Relaxed structures from a DFT study of interstitial Ir in SiO2 (P3221)

They can include metastable forms, forms that only their symmetry keeps from distorting, and reference structures, such as a clean host or a free molecule. Many lattices were held, and may come from another functional. Learned potentials proposed many of the starting structures, and made any amorphous part.

A supercell with the defect (1 Ir, 96 O and 48 Si atoms, charge -1), relaxed in r2SCAN:
145
Lattice="-12.2981 4.2602 0 -2.4596 -12.7805 0 7.3788 4.2602 10.8321" pbc="T T T"
Si -3.646 -6.277 0.04
Si -13.454 -6.2 0.039
Si -11.027 -2.022 0.016
Si -1.274 -2.026 0.099
O -2.165 -6.061 0.646
O -9.561 -1.771 0.634
O -12.063 2.534 0.624
O -7.079 2.657 0.555
O -4.625 -10.246 0.694
O -7.09 -5.992 0.677
O -12.015 -5.891 0.706
O -4.592 -1.893 0.687
O -9.562 -6.738 1.132
O -7.088 -2.498 1.123
O -9.557 1.861 1.074
O -2.154 -10.99 1.193
O -4.636 -6.719 1.245
O -12.006 -2.564 1.182
O -4.639 1.814 1.15
O -2.128 -2.713 1.305
Si -11.013 2.043 1.747
Si -6.116 2.066 1.718
Si -3.62 -10.77 1.836
Si -10.999 -6.48 1.817
Si -1.163 -6.534 1.821
Si -8.538 -2.274 1.784
Si -6.112 -6.503 1.861
Si -3.598 -2.348 1.873
O -6.767 0.68 2.214
O -11.532 -7.893 2.389
O -9.053 -3.662 2.421
O -11.498 0.641 2.377
O -6.646 -7.894 2.482
O -1.706 -7.89 2.497
O -1.66 0.626 2.487
O -4.176 -3.674 2.582
O -1.067 -5.385 2.95
O -8.462 -1.159 2.95
O 1.36 -1.123 2.938
O -3.553 -9.667 3.022
O -10.9 -5.418 3.026
O -6.085 -5.392 3.035
O -3.519 -1.16 2.968
O -6.061 3.101 2.958
Si -7.516 0.031 3.489
Si -7.603 -8.532 3.626
Si -9.945 -4.264 3.634
Si -0.107 -4.242 3.566
Si -2.606 -0.01 3.627
Si -9.982 4.268 3.576
Si -2.623 -8.522 3.665
Si -5.151 -4.268 3.718
O -1.039 -3.106 4.24
O -8.432 1.129 4.232
O 1.412 1.169 4.229
O -8.574 -7.416 4.253
O -3.568 -7.395 4.333
O -10.863 -3.117 4.284
O -3.55 1.124 4.279
O -6.066 -3.117 4.375
O -6.36 -0.508 4.472
O -8.963 -4.905 4.739
O 0.872 -4.844 4.684
O -9.046 3.627 4.723
O -1.662 -9.13 4.812
O -1.659 -0.616 4.791
O -4.211 3.61 4.789
O -4.231 -4.917 4.88
Si -5.995 -1.813 5.349
Si -8.536 -6.292 5.439
Si 1.422 -6.192 5.399
Si -1.111 -1.998 5.412
Si -3.652 2.244 5.437
Si -8.514 2.255 5.385
Si 1.331 2.255 5.424
Si -3.607 -6.267 5.489
O -6.966 -6.294 5.902
O -9.394 -1.617 5.929
O -4.474 -1.646 5.903
O 0.345 -1.743 6.049
O -7.06 2.514 6.031
O -2.14 -5.981 6.07
O -2.195 2.528 6.081
O 2.764 2.485 6.107
O 0.339 -6.601 6.532
O 0.281 1.708 6.526
O -2.105 -2.507 6.587
O 2.791 -2.499 6.562
O -6.972 -1.934 6.589
O -4.638 1.733 6.618
O -7.09 5.959 6.582
O -4.532 -6.784 6.725
Si -3.593 -2.203 7.135
Si -6.056 -6.592 7.195
Si -1.099 -6.479 7.21
Si -8.509 -2.273 7.188
Si 1.333 -2.285 7.211
Si -6.108 2.01 7.238
Si -1.152 1.996 7.199
Si 3.768 1.973 7.28
O 2.517 -7.716 7.503
O -4.231 -3.57 7.716
O -1.604 -7.889 7.827
O 0.782 -3.67 7.82
O 3.237 0.539 7.833
O -1.692 0.625 7.85
Ir -7.995 -4.388 7.872
O -6.693 0.674 7.904
O -4.103 4.906 8.001
O -6.113 -5.286 8.235
O -1.09 -5.396 8.413
O 3.701 -5.406 8.408
O 1.385 -1.206 8.414
O -3.55 -1.139 8.354
O -1.004 3.107 8.359
O -6.03 3.163 8.369
O 3.777 3.003 8.507
Si -5.082 -4.185 8.933
Si 2.345 -8.577 9.039
Si -0.123 -4.259 9.026
Si -7.636 -0.024 9.025
Si -2.627 0.009 9.012
Si 2.319 -0.041 9.026
Si -0.046 4.238 8.999
Si -5.127 4.28 9.092
O 1.389 -7.396 9.704
O -1.044 -3.09 9.66
O 3.741 -3.148 9.725
O 1.369 1.1 9.652
O -3.572 1.15 9.652
O -1.008 5.329 9.691
O -6.073 5.424 9.708
O -5.882 -3.086 9.757
O -4.112 -4.953 9.945
O 0.901 3.615 10.147
O 0.818 -4.858 10.187
O -6.647 -0.61 10.176
O -1.685 -0.6 10.175
O 3.244 -0.627 10.217
O -4.224 3.624 10.259
O 5.328 3.56 10.52
Si -1.131 6.537 10.747
Si 1.326 -6.266 10.819
Si -1.151 -1.978 10.826
Si 1.35 2.219 10.819
